Relaxed structures: amorphous Hf62Mg17Zr15Si6 oxynitride with 11% N

A learned potential made each cell by melting and quenching, and DFT then relaxed it at 0 K.

A cell of the glass, with its volume free (Hf22Mg6N6O55Si2Zr5), relaxed in r2SCAN+rVV10:
96
Lattice="10.6936 0 0 0 10.6936 0 0 0 10.6936" pbc="T T T"
O 0.27 2.765 0.206
O 1.44 6.705 0.295
Hf 1.345 4.601 0.369
Mg 5.61 4.95 0.419
O 7.989 9.994 0.381
N 3.042 9.062 0.49
N 0.57 10.499 0.607
O 3.419 5.116 0.71
N 5.296 7.263 0.751
N 7.741 4.483 0.978
Hf 0.814 8.55 1.111
O 7.98 1.951 1.249
Hf 8.959 6.108 1.172
O 5.315 10.637 1.21
Hf 1.488 1.337 1.407
O 5.169 2.822 1.726
Si 3.891 9.877 1.725
O 10.626 5.055 1.868
O 9.765 7.912 1.948
O 2.056 3.35 1.975
Hf 7.352 0.219 2.092
O 5.516 5.161 2.448
O 2.933 0.272 2.489
Zr 7.145 3.51 2.639
O 7.009 8.934 2.647
Hf 3.778 4.221 2.748
Zr 5.784 7.232 2.786
O 7.794 6.519 2.948
O 1.635 8.199 2.938
O 4.37 8.927 3.009
O 0.49 1.677 3.192
Hf 0.448 3.79 3.328
O 2.3 5.515 3.446
O 8.862 10.476 3.519
O 9.13 3.489 3.637
Hf 8.751 8.345 3.615
O 6.759 1.446 3.755
Si 1.594 6.92 3.94
O 0.057 6.496 4.286
O 3.896 3.066 4.357
Hf 0.116 0.149 4.543
O 6.531 4.114 4.582
O 5.244 6.812 4.654
Hf 3.487 9.443 4.791
O 2.503 7.601 5.135
O 10.208 8.942 5.083
Hf 5.511 2.346 5.202
Mg 7.982 0.66 5.322
O 0.614 3.884 5.268
O 1.952 10.608 5.335
O 7.942 7.7 5.364
O 4.584 0.41 5.518
Hf 6.813 5.943 5.521
Hf 9.237 3.479 5.718
N 9.903 1.264 5.891
O 8.814 5.39 5.885
Hf 9.935 7.108 6.12
O 7.557 2.514 6.226
O 4.264 8.684 6.502
Mg 3.021 1.17 6.588
O 3.308 4.994 6.732
O 7.015 0.239 6.972
Hf 1.465 4.321 7.122
N 1.001 6.454 7.064
Zr 3.087 7.013 7.143
O 5.142 2.628 7.153
O 6.386 5.581 7.356
O 1.771 2.311 7.454
O 10.15 3.582 7.569
Zr 5.348 10.078 7.615
Zr 10.583 1.564 7.791
Mg 4.797 4.528 8.01
O 9.287 7.019 8.008
O 3.485 0.06 8.158
Hf 6.95 2.125 8.154
Mg 7.918 5.764 8.637
O 0.469 10.511 8.552
O 4.185 6.302 8.788
O 2.28 8.09 8.82
O 5.966 8.67 8.816
O 7.784 3.781 8.963
Hf 0.326 6.744 9.047
O 8.913 1.467 9.137
O 1.594 4.84 9.102
O 5.888 0.832 9.302
Hf 2.181 10.113 9.507
O 5.21 3.506 9.717
O 10.43 8.367 10.045
Mg 9.658 10.256 10.011
O 9.95 5.227 10.162
O 7.874 6.951 10.34
O 2.91 1.28 10.543
Hf 8.959 3.186 10.495
Hf 3.489 7.045 10.469
Hf 6.708 8.491 10.573
Hf 4.811 1.826 10.685

A cell of the glass, with its volume free (Hf23Mg6N8O56Si2Zr6), relaxed in r2SCAN+rVV10:
101
Lattice="10.8976 0 0 0 10.8976 0 0 0 10.8976" pbc="T T T"
Hf 5.029 10.826 0.091
Hf 7.575 3.543 0.188
Zr 6.628 7.723 0.327
Hf 10.189 1.157 0.357
O 2.93 4.999 0.544
O 10.082 10.048 0.571
Hf 1.249 3.701 0.698
N 9.919 3.513 0.782
Mg 2.12 9.168 0.913
O 3.297 10.665 0.942
O 7.729 5.531 0.956
O 5.653 1.494 1.244
O 1.063 1.706 1.203
N 10.834 7.072 1.174
O 6.429 9.953 1.437
O 2.628 7.425 1.496
O 8.284 8.078 1.504
Mg 7.477 0.82 1.742
Hf 4.156 6.106 1.712
Hf 10.173 8.796 2.158
O 5.854 7.195 2.303
O 7.467 3.337 2.379
O 5.241 4.501 2.429
O 1.082 9.813 2.44
O 9.381 1.347 2.514
Zr 2.31 0.63 2.637
O 3.309 2.521 2.663
N 0.885 4.329 2.742
Hf 1.136 6.426 2.739
Hf 9.844 3.434 2.819
Zr 5.438 2.463 2.994
Hf 7.05 5.406 2.989
Hf 7.051 8.91 3.046
O 3.013 5.827 3.417
O 8.794 9.82 3.381
O 6.922 1.041 3.746
O 8.968 5.021 3.693
O 3.839 10.79 3.781
N 0.017 7.565 4.045
Hf 2.811 3.948 4.136
O 7.719 7.21 4.092
O 1.115 1.147 4.153
Zr 8.812 0.714 4.367
O 4.618 2.939 4.811
O 6.031 5.38 4.831
O 6.147 9.213 4.771
O 9.91 2.431 4.939
Hf 9.382 6.412 5.207
Si 0.597 2.067 5.357
O 1.435 3.419 5.44
Hf 4.286 9.888 5.434
O 4.271 7.717 5.532
O 10.016 10.54 5.648
Hf 6.285 7.285 5.671
Hf 0.457 8.834 5.724
O 3.422 4.928 5.856
O 2.37 9.585 6.123
O 9.596 8.081 6.347
Hf 5.305 4.082 6.35
O 10.08 5.075 6.518
O 7.169 3.513 6.586
O 7.846 6.32 6.606
O 1.227 6.998 6.648
O 4.902 0.414 6.681
O 0.756 1.332 6.788
Hf 3.19 6.62 6.866
O 6.441 8.318 7.37
Zr 8.862 3.673 7.561
Hf 10.015 0.135 7.71
O 8.668 1.645 7.738
O 4.964 5.645 7.815
O 0.434 9.432 7.782
O 4.432 2.844 7.879
Hf 8.372 7.915 8.023
Si 4.525 1.181 8.071
Hf 0.44 5.621 8.13
O 3.699 8.197 8.11
O 0.153 3.585 8.219
Hf 2.36 9.587 8.339
Hf 1.492 2.047 8.595
N 3.08 0.557 8.69
O 2.448 5.801 8.7
N 8.748 9.816 8.743
Mg 5.364 7.492 8.81
Mg 7.593 0.585 9.077
N 10.045 6.956 9.064
O 5.68 0.848 9.222
N 0.125 0.899 9.432
O 8.489 4.307 9.431
Zr 4.107 4.509 9.616
O 7.379 7.043 9.592
Mg 10.531 8.976 9.761
O 2.525 3.132 9.95
O 1.63 8.676 10.028
O 5.427 9.013 10.21
O 5.756 3.736 10.337
O 0.546 5.151 10.278
Mg 1.858 6.713 10.551
O 4.914 6.417 10.668
O 8.117 1.482 10.844
Hf 9.621 5.913 10.805

A cell of the glass, with its volume free (Hf22Mg6N6O55Si2Zr5), relaxed in r2SCAN+rVV10:
96
Lattice="10.4865 0 0 0 10.4865 0 0 0 10.4865" pbc="T T T"
Zr 5.906 2.385 0.051
Mg 4.658 9.743 0.079
O 10.292 5.742 0.304
Hf 2.529 2.175 0.4
O 7.795 6.757 0.389
O 6.184 4.248 0.469
Hf 9.662 7.675 0.76
O 5.109 6.559 0.94
O 3.449 8.374 0.882
O 2.74 5.406 1.088
Si 6.872 8.024 1.056
Hf 1.836 9.507 1.304
O 4.046 2.905 1.395
N 8.285 9.019 1.428
Si 9.953 2.94 1.6
O 5.77 9.405 1.704
Hf 7.684 0.44 1.85
N 1.148 3.235 1.815
O 6.11 1.672 1.948
Hf 4.677 4.811 1.945
O 1.053 7.511 1.919
Hf 0.903 5.334 1.973
O 1.962 0.886 2.085
O 9.487 1.497 2.204
O 9.299 4.203 2.421
O 6.698 7.345 2.694
O 9.374 6.795 2.84
Hf 4.61 8.053 2.779
O 6.198 4.405 3.244
O 4.019 6.259 3.33
O 2.666 8.955 3.271
Hf 7.899 5.422 3.505
Hf 2.173 2.301 3.596
Mg 5.492 2.479 3.693
N 7.752 0.037 3.828
O 3.585 3.771 3.809
O 10.278 9.169 3.793
Zr 8.28 8.497 3.891
Mg 10.046 0.601 4.038
O 1.261 5.54 3.956
Hf 1.02 7.634 4.067
O 3.991 1.251 4.2
O 4.855 8.734 4.709
O 1.487 0.683 4.771
O 0.767 3.087 4.872
Zr 3.206 10.121 4.934
Hf 3.203 5.364 5.034
O 7.576 6.832 4.965
O 6.66 2.522 5.329
O 8.458 4.556 5.33
O 10.335 6.845 5.635
N 2.57 7.423 5.56
Zr 7.553 0.735 5.71
Hf 10.453 4.672 5.839
O 9.533 1.052 5.875
O 8.39 9.016 5.952
O 4.868 5.773 6.131
Mg 0.704 1.871 6.541
Hf 4.485 7.791 6.541
O 5.895 0.087 6.747
Hf 6.512 4.104 6.654
N 1.96 4.875 6.68
O 4.629 3.236 6.919
Hf 8.35 7.074 6.913
O 3.503 9.93 6.972
Hf 1.439 7.008 7.318
O 6.306 7.895 7.281
Mg 9.614 9.837 7.308
O 0.802 8.893 7.367
O 2.491 1.621 7.478
O 9.994 3.393 7.578
Hf 4.528 1.274 7.663
O 7.305 5.558 7.819
O 10.05 5.995 7.794
O 8.091 0.434 7.894
O 7.044 2.914 8.228
Hf 3.231 4.103 8.188
O 3.275 7.793 8.3
O 0.106 0.853 8.422
Hf 6.839 9.435 8.413
O 8.611 8.383 8.485
Zr 1.815 10.28 8.465
Hf 8.836 2.014 8.804
O 4.535 5.394 9.032
O 1.852 5.889 9.09
Hf 0.19 4.632 9.18
O 5.523 0.427 9.279
O 4.153 2.553 9.359
O 1.75 3.374 9.432
Mg 6.501 5.775 9.713
O 6.119 8.404 10.015
Hf 3.456 6.711 10.115
N 2.788 0.184 10.221
O 7.772 1.394 10.436
O 9.696 3.124 10.421
O 0.487 9.026 10.383

A cell of the glass, with its volume free (Hf23Mg6N8O58Si3Zr6), relaxed in r2SCAN+rVV10:
104
Lattice="10.7778 0 0 0 10.7778 0 0 0 10.7778" pbc="T T T"
Hf 2.373 3.126 0.027
O 6.337 3.462 0.124
Mg 7.203 7.102 0.167
Zr 0.05 6.061 0.295
Zr 3.572 6.426 0.358
Mg 4.648 1.287 0.777
N 5.608 6.12 0.768
O 6.453 0.515 0.889
N 1.72 4.989 0.934
O 3.729 10.298 0.899
O 8.981 7.462 0.993
O 9.134 2.186 1.115
Hf 0.025 0.961 1.395
O 6.25 8.707 1.422
O 4.081 2.983 1.622
O 9.094 10.234 1.617
O 9.521 4.954 1.695
O 2.809 7.838 1.731
O 1.775 2.05 1.76
Hf 5.686 4.317 1.855
O 0.307 6.941 2.296
O 1.023 10.232 2.432
O 3.968 5.645 2.486
Hf 7.271 10.182 2.473
O 7.065 3.049 2.734
Hf 3.019 9.788 2.714
Hf 9.105 3.348 2.83
Hf 1.931 5.847 2.789
Hf 5.647 7.217 2.811
O 7.102 5.769 2.953
Hf 9.093 6.621 2.97
Hf 2.991 2.562 3.312
O 10.331 1.814 3.353
O 7.351 8.311 3.518
N 3.508 0.692 3.848
O 1.609 4.016 3.795
O 4.515 8.859 3.86
O 6.362 0.449 3.967
Hf 0.099 9.502 4.02
O 4.703 3.494 4.166
O 9.783 5.077 4.339
O 8.972 10.383 4.333
O 9.783 7.903 4.429
O 1.973 8.98 4.51
Hf 6.479 2.49 4.684
O 4.926 6.493 4.679
O 8.467 2.895 4.81
O 1.838 6.368 4.787
Hf 3.328 7.617 5.29
Hf 8.027 8.818 5.419
Hf 4.739 10.691 5.352
O 0.521 0.072 5.476
Zr 9.696 1.38 5.47
Hf 0.84 4.71 5.598
Mg 8.285 4.954 5.712
O 6.536 4.169 5.858
Zr 4.69 4.863 5.906
O 7.837 6.903 5.969
O 5.64 1.494 6.237
O 2.68 4.217 6.283
O 0.002 2.977 6.447
O 6.258 9.38 6.351
O 3.667 9.223 6.536
O 8.296 0.792 6.677
O 3.32 0.912 6.775
Hf 1.849 10.282 6.916
N 3.757 6.604 7.062
O 8.698 8.997 7.329
O 0.837 5.882 7.363
O 1.036 8.489 7.376
O 8.949 5.202 7.54
O 4.705 3.906 7.858
O 0.344 0.636 8.013
Zr 8.123 7.104 8.001
Hf 4.855 8.175 8.015
Hf 4.603 1.885 8.093
Hf 7.329 10.507 8.094
Hf 2.74 5.187 8.225
O 6.139 6.666 8.23
Si 0.747 7.239 8.356
Hf 10.763 2.659 8.546
O 5.395 10.069 8.709
O 6.429 1.529 8.826
O 1.802 3.498 8.8
N 8.754 2.905 8.996
Si 8.881 4.55 9.046
O 2.37 10.343 8.963
O 10.058 7.391 9.169
Si 0.98 0.238 9.518
Mg 5.809 4.899 9.52
N 1.791 6.832 9.639
O 7.504 8.522 9.564
O 8.522 0.147 9.715
O 10.409 4.642 9.666
O 7.861 5.588 9.76
O 3.793 1.928 9.929
O 4.195 8.084 9.928
O 3.772 4.771 9.977
N 0.742 1.729 10.298
Hf 7.648 1.952 10.447
Mg 2.436 9.022 10.508
Zr 9.288 9.203 10.586
N 0.416 9.886 10.619
Mg 5.385 9.595 10.678

A cell of the glass, with its volume free (Hf22Mg7N6O56Si2Zr5), relaxed in r2SCAN+rVV10:
98
Lattice="10.657 0 0 0 10.657 0 0 0 10.657" pbc="T T T"
Hf 8.841 7.593 0.098
Hf 7.041 0.363 0.197
O 1.634 5.212 0.242
Hf 0.797 1.974 0.284
O 10.162 0.399 0.422
Hf 9.987 4.698 0.461
O 5.298 4.802 0.489
O 8.044 9.33 0.717
N 2.677 9.68 0.868
N 5.279 10.609 0.907
O 2.658 1.969 1.269
O 6.169 7.296 1.379
N 10.552 8.258 1.413
Hf 4.608 8.665 1.407
O 10.224 2.881 1.459
Hf 6.599 3.725 1.515
O 8.804 6.16 1.514
O 3.203 7.324 1.9
O 7.78 0.818 2.057
Hf 2.136 5.713 2.067
Hf 9.32 10.146 2.255
O 5.351 2.451 2.399
O 0.176 5.059 2.481
Mg 1.771 8.756 2.503
O 0.611 10.48 2.733
Mg 5.996 0.589 2.882
O 8.072 3.585 2.879
O 3.204 4.383 3.005
Hf 9.92 6.782 3.145
Hf 3.499 2.405 3.201
O 6.078 5.099 3.234
O 5.708 9.239 3.224
Mg 9.996 3.334 3.256
O 8.583 8.494 3.365
O 1.338 7.052 3.543
Hf 6.583 7.174 3.452
O 4.55 0.756 4.226
O 1.721 1.985 4.215
O 8.265 6.096 4.179
O 2.626 9.519 4.154
O 4.677 7.26 4.262
O 9.419 0.206 4.417
Mg 4.422 5.263 4.391
Hf 0.931 0.014 4.68
Hf 7.446 4.204 4.684
Hf 4.442 9.198 4.894
O 4.093 3.243 5.201
N 9.524 3.43 5.17
O 10.588 6.025 5.341
O 6.991 2.259 5.375
Zr 8.807 8.993 5.43
O 6.942 7.998 5.463
O 0.264 8.791 5.451
Hf 1.761 7.069 5.575
O 3.079 5.579 5.838
O 5.947 5.303 5.884
Hf 5.083 1.685 6.043
Si 9.937 4.744 6.145
Hf 9.035 1.58 6.2
Zr 1.742 2.636 6.246
O 3.125 8.437 6.426
N 0.443 1.083 6.519
O 5.427 10.304 6.485
O 3.126 1.161 6.619
O 8.307 10.399 6.734
O 8.466 5.113 6.818
O 0.455 4.214 7.14
Hf 7.142 6.687 7.113
O 8.882 7.799 7.131
Hf 4.421 4.636 7.271
O 1.453 6.682 7.611
O 5.471 2.831 7.717
Mg 2.051 0.015 7.796
O 5.419 8.072 7.763
O 2.767 3.536 7.872
O 8.474 2.298 7.97
Si 5.411 9.707 8.013
Mg 10.538 7.585 8.23
Mg 8.266 9.322 8.341
O 6.227 5.209 8.386
Hf 3.264 7.827 8.386
O 3.995 10.141 8.703
Zr 1.627 4.955 8.82
N 3.69 5.857 8.78
O 1.571 8.892 8.762
Hf 7.163 3.385 8.871
O 6.651 10.224 8.921
O 7.414 7.287 9.268
O 9.755 8.899 9.415
O 1.745 0.773 9.578
O 0.341 3.439 9.703
O 10.157 6.2 9.678
Zr 5.577 6.368 10.05
O 4.406 8.005 10.158
O 6.544 2.287 10.43
O 8.086 4.249 10.515
Zr 0.755 9.512 10.556
Hf 3.54 0.515 10.65

A cell of the glass, with its volume free (Hf23Mg6N8O56Si2Zr6), relaxed in r2SCAN+rVV10:
101
Lattice="10.9972 0 0 0 10.9972 0 0 0 10.9972" pbc="T T T"
O 1.544 3.625 0.241
Hf 10.152 7.285 0.187
O 1.741 1.055 0.465
O 4.625 2.767 0.461
Hf 1.22 9.962 0.506
Hf 3.358 7.361 0.713
Hf 6.77 8.787 0.693
O 7.265 10.806 0.737
O 5.285 7.474 0.898
Hf 3.293 4.221 0.992
O 8.435 7.946 1.021
Hf 3.629 0.99 1.086
Mg 0.034 2.773 1.105
Mg 6.391 3.569 1.183
O 1.288 7.955 1.225
O 3.133 9.999 1.439
O 9.543 3.861 1.755
O 0.155 10.564 2.007
O 2.736 5.77 2.064
O 10.358 6.474 2.12
O 5.11 4.455 2.507
Hf 7.11 0.264 2.612
O 3.159 2.651 2.631
O 6.035 9.323 2.649
O 4.915 0.69 2.712
O 6.854 2.377 2.663
Si 9.988 5.022 2.759
O 0.543 2.142 2.918
Si 10.723 0.721 3.041
N 9.065 0.942 3.104
Zr 1.337 6.879 3.115
O 3.325 7.867 3.093
Hf 4.043 9.727 3.358
Mg 8.564 2.853 3.54
O 0.453 4.839 3.483
Mg 4.361 6.05 3.532
Hf 5.067 2.669 3.748
O 8.855 4.827 3.919
Hf 1.87 3.445 4.085
O 7.835 10.013 4.172
O 2.586 5.61 4.545
O 0.067 0.173 4.558
O 6.001 6.594 4.587
O 2.897 10.841 4.62
O 0.776 7.765 4.802
O 8.555 7.315 4.863
Hf 6.741 8.493 4.872
O 3.723 3.351 5.099
O 5.026 9.394 5.089
Hf 9.058 0.179 5.215
O 5.689 1.37 5.21
O 6.625 3.735 5.201
Hf 7.547 5.5 5.282
O 8.915 2.266 5.52
N 1.284 2.604 5.815
Mg 4.502 0.04 6.003
Hf 1.47 0.345 6.041
Hf 10.11 7.721 6.039
Hf 2.092 6.48 6.313
O 9.835 9.711 6.356
O 7.536 0.26 6.547
Hf 6.912 2.231 6.655
N 0.163 6.087 6.781
O 7.122 8.46 6.899
Hf 10.482 2.7 6.965
O 3.069 0.858 7.147
Hf 3.135 3.11 7.073
O 8.379 5.672 7.101
O 1.296 9.629 7.144
N 3.266 7.822 7.311
O 5.151 2.91 7.585
N 2.912 5.091 7.644
N 0.009 0.961 7.716
O 4.936 10.16 7.766
O 8.543 2.772 8.024
O 9.694 7.916 8.099
Hf 6.882 10.132 8.137
Zr 3.075 9.581 8.323
O 5.911 6.065 8.415
Zr 10.561 9.893 8.439
Zr 10.278 5.506 8.49
Zr 7.574 7.059 8.51
N 0.29 3.639 8.583
O 6.582 1.111 8.656
Hf 4.028 6.494 8.691
O 8.742 10.719 9.015
O 2.967 2.637 9.142
Hf 1.072 1.786 9.538
Hf 5.085 2.144 9.539
O 1.403 10.606 9.498
Mg 1.829 4.712 9.553
O 6.833 8.676 9.614
Zr 8.424 1.672 9.703
O 8.81 6.242 9.928
O 0.438 6.18 9.98
O 3.267 8.356 9.953
O 4.387 0.458 10.324
O 10.649 9.07 10.445
O 6.944 2.817 10.481
N 3.498 5.627 10.527
O 10.265 1.792 10.577
